Relaxed structures from a DFT study of interstitial F at the coincidence interface of tetragonal MoSi2(110) with Ti(0001)

They can include metastable forms and reference structures, such as a clean host or a free molecule. Learned potentials proposed many of the starting structures, and made any amorphous part.

A slab (FMo24Si48Ti36, net moment 10 μB), relaxed in r2SCAN with the first 21 atoms held:
109
Lattice="9.0347 0 0 4.4959 7.8367 0 0 0 33.43" pbc="T T F"
Ti 10.516 4.363 13.016
Ti 2.945 1.771 13.257
Ti 9.066 1.794 13.306
Ti 4.446 4.381 13.315
Ti 7.566 4.384 13.306
Ti 8.995 6.923 13.257
Ti 12.007 6.926 13.315
Ti 5.987 1.74 13.469
Ti 5.987 6.973 13.479
Si 1.507 1.672 15.484
Si 3.769 3 15.485
Si 8.193 3.018 15.507
Si 3.794 5.703 15.51
Si 8.194 5.725 15.484
Si 10.472 7.026 15.485
Mo 10.506 4.357 15.568
Mo 3.746 0.442 15.699
Mo 8.253 0.444 15.681
Mo 5.991 4.351 15.681
Si 5.982 1.737 15.907
Si 6.004 6.983 15.912
Ti 3 0.009 6.516
Ti 6.013 0.014 6.55
Ti 4.503 2.622 6.547
Ti 7.511 2.622 6.513
Ti 12.031 5.24 6.508
Ti 9.026 0.011 6.551
Ti 10.522 2.612 6.56
Ti 5.999 5.237 6.553
Ti 9.001 5.241 6.557
Ti 3.014 1.718 8.691
Ti 6.024 1.763 8.713
Ti 8.968 1.751 8.698
Ti 7.483 4.32 8.697
Ti 4.481 4.364 8.69
Ti 10.542 4.38 8.664
Ti 6.005 6.984 8.716
Ti 8.983 7.006 8.692
Ti 12.012 6.964 8.69
Ti 10.52 2.594 10.976
Ti 8.983 5.247 10.977
Ti 3.027 5.259 11.003
Ti 6.025 0.05 11.084
Ti 4.54 2.614 11.084
Ti 7.479 2.605 11.107
Ti 6.002 5.293 11.095
Ti 4.537 7.821 11.096
Ti 7.44 7.815 11.079
Si 9.394 3.713 17.791
Si 11.621 5.003 17.792
Si 4.845 1.078 17.948
Si 9.387 1.1 17.864
Mo 2.608 2.402 17.862
Mo 7.149 2.413 17.921
Si 4.858 3.71 17.863
Si 7.123 5.008 17.864
Mo 4.833 6.305 17.921
Mo 9.376 6.316 17.862
Si 7.14 7.64 17.949
Si 11.629 7.617 17.863
Mo 8.261 0.44 20.148
Si 1.49 1.76 20.129
Si 3.72 3.052 20.129
Mo 5.991 4.359 20.148
Mo 10.508 4.359 20.132
Si 8.262 5.667 20.129
Si 10.493 6.958 20.129
Mo 3.743 0.441 20.165
Si 6.013 1.755 20.163
Si 8.253 3.053 20.152
Si 3.727 5.664 20.152
Si 5.97 6.963 20.164
Si 4.865 1.091 22.421
Si 9.38 1.09 22.401
Mo 2.607 2.402 22.401
Mo 7.125 2.4 22.411
Si 4.869 3.709 22.407
Si 9.39 3.711 22.398
Si 7.111 5.008 22.401
Si 11.625 5.006 22.397
Mo 4.854 6.317 22.406
Mo 9.375 6.316 22.401
Si 7.121 7.63 22.436
Si 11.634 7.628 22.407
Mo 8.258 0.439 24.646
Mo 5.988 4.358 24.646
Mo 10.505 4.357 24.64
Mo 3.734 0.436 24.654
Si 1.495 1.755 24.686
Si 6.005 1.751 24.721
Si 3.719 3.031 24.687
Si 8.242 3.047 24.686
Si 3.74 5.672 24.68
Si 8.26 5.674 24.686
Si 5.968 6.962 24.699
Si 10.473 6.968 24.687
Mo 2.599 2.411 26.846
Mo 7.149 2.414 26.846
Mo 9.379 6.305 26.846
Si 9.364 1.065 26.901
Si 4.89 3.687 26.883
Si 9.414 3.726 26.914
Si 7.082 5.006 26.901
Si 11.615 5.001 26.891
Mo 4.847 6.313 26.852
Si 7.17 7.659 26.933
Si 11.626 7.657 26.883
Si 4.854 1.084 27.276
F 4.998 1.168 28.923

A slab (FMo24Si48Ti36, net moment 10 μB), relaxed in r2SCAN with the first 21 atoms held:
109
Lattice="9.0347 0 0 4.4959 7.8367 0 0 0 33.43" pbc="T T F"
Ti 10.516 4.363 13.016
Ti 2.945 1.771 13.257
Ti 9.066 1.794 13.306
Ti 4.446 4.381 13.315
Ti 7.566 4.384 13.306
Ti 8.995 6.923 13.257
Ti 12.007 6.926 13.315
Ti 5.987 1.74 13.469
Ti 5.987 6.973 13.479
Si 1.507 1.672 15.484
Si 3.769 3 15.485
Si 8.193 3.018 15.507
Si 3.794 5.703 15.51
Si 8.194 5.725 15.484
Si 10.472 7.026 15.485
Mo 10.506 4.357 15.568
Mo 3.746 0.442 15.699
Mo 8.253 0.444 15.681
Mo 5.991 4.351 15.681
Si 5.982 1.737 15.907
Si 6.004 6.983 15.912
Ti 3.001 0.011 6.514
Ti 4.505 2.623 6.548
Ti 7.513 2.624 6.511
Ti 12.032 5.242 6.506
Ti 6.016 0.016 6.55
Ti 9.028 0.012 6.552
Ti 10.525 2.614 6.561
Ti 6.002 5.238 6.554
Ti 9.002 5.242 6.558
Ti 3.016 1.717 8.692
Ti 6.027 1.765 8.713
Ti 8.968 1.754 8.697
Ti 7.484 4.319 8.697
Ti 4.48 4.366 8.69
Ti 10.545 4.382 8.664
Ti 6.008 6.987 8.717
Ti 8.983 7.009 8.691
Ti 12.014 6.963 8.69
Ti 10.521 2.594 10.975
Ti 8.984 5.248 10.976
Ti 3.028 5.259 11.004
Ti 6.025 0.05 11.084
Ti 4.541 2.615 11.084
Ti 7.48 2.605 11.107
Ti 6.002 5.294 11.095
Ti 4.538 7.822 11.096
Ti 7.441 7.815 11.079
Si 9.394 3.714 17.791
Si 11.621 5.004 17.793
Si 4.844 1.079 17.947
Si 9.387 1.1 17.865
Mo 2.607 2.402 17.862
Mo 7.149 2.414 17.921
Si 4.857 3.71 17.863
Si 7.124 5.008 17.864
Mo 4.833 6.305 17.921
Mo 9.376 6.316 17.863
Si 7.14 7.641 17.948
Si 11.629 7.617 17.864
Si 1.488 1.76 20.131
Si 3.718 3.051 20.131
Mo 5.99 4.359 20.148
Mo 10.508 4.359 20.132
Si 8.263 5.666 20.13
Si 10.494 6.959 20.132
Mo 3.743 0.441 20.163
Mo 8.26 0.44 20.151
Si 6.014 1.755 20.161
Si 8.255 3.054 20.151
Si 3.726 5.665 20.151
Si 5.968 6.963 20.162
Si 4.865 1.09 22.412
Si 9.38 1.09 22.41
Mo 2.605 2.398 22.406
Mo 7.127 2.404 22.406
Si 4.868 3.709 22.401
Si 9.391 3.711 22.403
Si 7.112 5.008 22.401
Si 11.624 5.005 22.397
Mo 4.855 6.314 22.406
Mo 9.374 6.319 22.401
Si 7.114 7.627 22.417
Si 11.641 7.631 22.427
Mo 3.741 0.439 24.649
Mo 5.987 4.357 24.641
Mo 10.505 4.358 24.646
Mo 8.251 0.436 24.651
Si 1.487 1.751 24.719
Si 6.014 1.755 24.689
Si 3.724 3.046 24.684
Si 8.238 3.031 24.689
Si 3.741 5.674 24.687
Si 8.259 5.673 24.678
Si 5.955 6.968 24.69
Si 10.486 6.963 24.696
Mo 2.631 2.413 26.844
Mo 7.117 2.412 26.848
Mo 4.861 6.305 26.848
Si 4.847 1.066 26.903
Si 4.896 3.725 26.912
Si 9.408 3.689 26.884
Si 7.098 5.001 26.891
Si 11.599 5.006 26.902
Mo 9.365 6.314 26.851
Si 7.109 7.657 26.886
Si 11.687 7.658 26.93
Si 9.372 1.085 27.275
F 9.513 1.167 28.922
